Relaxed point defects in ScIn3 (Pm-3m)

Each is one defect in a periodic cell, named by the atoms that it adds and removes. Nearby atoms may have rearranged, and its site needn't be the most stable one. Unless it was free, the lattice is the bulk crystal's, which may come from another functional.

Mo in place of one Sc atom (In36MoSc11, net moment 1.8 μB), relaxed in r2SCAN:
48
Lattice="4.491 8.9819 4.491 -4.491 -13.4729 -17.9639 -17.9639 -13.4729 -4.491" pbc="T T T"
In -15.749 -20.172 -17.96
Sc -13.429 -17.967 -17.97
Mo -17.916 -17.945 -17.955
In -11.222 -15.718 -17.963
In -17.957 -20.168 -15.755
In -15.753 -17.963 -15.757
In -6.692 -13.47 -15.758
In -4.488 -11.256 -15.759
In -13.485 -15.72 -15.726
In -11.231 -13.459 -15.705
In -8.978 -11.226 -15.717
In -15.725 -15.72 -13.487
Sc -13.469 -13.515 -13.471
Sc -8.983 -13.471 -13.469
In -6.735 -11.238 -13.489
Sc -4.489 -8.982 -13.472
In -2.193 -6.694 -13.468
Sc -17.968 -17.966 -13.431
In -17.961 -15.717 -11.225
In -15.703 -13.457 -11.234
In -8.995 -11.223 -11.236
In -6.74 -8.981 -11.218
In -4.47 -6.723 -11.226
Sc -13.472 -13.471 -8.98
In -11.235 -11.224 -8.997
Sc -8.983 -8.98 -8.984
In -6.723 -6.74 -8.962
In -2.242 -6.732 -8.982
In -15.748 -13.469 -6.701
In -13.486 -11.237 -6.737
In -11.216 -8.981 -6.742
In -8.961 -6.739 -6.724
In -6.734 -4.491 -6.733
In -2.254 -4.5 -6.729
In -15.752 -11.252 -4.492
Sc -13.47 -8.982 -4.491
In -11.224 -6.724 -4.473
Sc -4.486 -4.443 -4.488
In -2.232 -2.235 -4.471
Sc 0.013 0.008 -4.53
In -6.726 -4.502 -2.257
In -15.714 -8.976 -2.242
In -13.465 -6.697 -2.198
In -4.469 -2.236 -2.233
In -2.193 0.005 -2.196
In 0.004 2.212 -2.207
Sc -4.528 0.007 0.01
In -2.202 2.209 0

Mo in place of one In atom (In35MoSc12), relaxed in r2SCAN:
48
Lattice="4.491 8.9819 4.491 -4.491 -13.4729 -17.9639 -17.9639 -13.4729 -4.491" pbc="T T T"
Sc -13.468 -17.961 -17.962
In -15.832 -17.859 -15.712
In -13.463 -15.724 -15.721
In -11.222 -13.47 -15.717
In -6.627 -13.362 -15.719
Mo -4.486 -11.224 -15.716
In -2.345 -9.088 -15.713
In -15.824 -15.726 -13.581
In -6.611 -11.223 -13.585
Sc -17.964 -17.961 -13.484
Sc -13.452 -13.491 -13.466
Sc -8.997 -13.448 -13.487
Sc -4.482 -8.991 -13.505
In -2.24 -6.734 -13.471
In -11.215 -11.203 -13.432
Sc 0.002 -4.476 -13.436
In -15.723 -13.508 -11.258
In -6.725 -9.004 -11.253
In -4.473 -6.724 -11.253
In -17.965 -15.722 -11.188
In -13.462 -11.27 -11.223
In -8.971 -11.218 -11.237
In -11.222 -11.225 -8.98
Sc -8.956 -8.976 -9
In -6.736 -6.744 -8.995
In -2.254 -6.71 -9.031
In -11.219 -8.94 -6.77
In -4.479 -6.727 -6.772
In -15.719 -13.445 -6.707
In -13.473 -11.231 -6.723
In -8.977 -6.734 -6.735
In -6.734 -4.527 -6.699
In -2.24 -4.488 -6.735
Sc -13.447 -9.001 -4.473
In -11.217 -6.723 -4.474
Sc -8.998 -4.491 -4.47
Sc -4.481 -4.488 -4.476
Sc 0.005 0.003 -4.489
In -15.834 -11.225 -4.375
In -2.227 -2.266 -4.439
In -13.48 -6.743 -2.216
In -8.981 -6.725 -2.239
In -6.613 -4.59 -2.248
In -4.491 -2.197 -2.246
In -2.231 0.041 -2.211
In -6.738 -2.264 -0.037
Sc -4.501 0.024 -0.003
In -2.13 2.259 0.112
